Relaxed crystal structures

LiLuO2 (I41/amd), relaxed in r2SCAN+rVV10:
{"group": "I4_1/amd", "origin": 2, "cell": {"a": 4.356, "c": 9.832}, "sites": [["Li", "4a", 0, 0.75, 0.125], ["Lu", "4b", 0, 0.25, 0.375], ["O", "8e", 0, 0.25, 0.1474]]}

LiYTe2 (I41/amd), relaxed in r2SCAN+rVV10:
{"group": "I4_1/amd", "origin": 2, "cell": {"a": 6.098, "c": 12.307}, "sites": [["Li", "4a", 0, 0.75, 0.125], ["Y", "4b", 0, 0.25, 0.375], ["Te", "8e", 0, 0.25, 0.1266]]}

LiAsTe2 (I41/amd), relaxed in r2SCAN+rVV10:
{"group": "I4_1/amd", "origin": 2, "cell": {"a": 5.757, "c": 11.96}, "sites": [["Li", "4a", 0, 0.75, 0.125], ["As", "4b", 0, 0.25, 0.375], ["Te", "8e", 0, 0.25, 0.1331]]}

LiLaO2 (I41/amd), relaxed in r2SCAN+rVV10:
{"group": "I4_1/amd", "origin": 2, "cell": {"a": 4.639, "c": 11.721}, "sites": [["Li", "4a", 0, 0.75, 0.125], ["La", "4b", 0, 0.25, 0.375], ["O", "8e", 0, 0.25, 0.161]]}
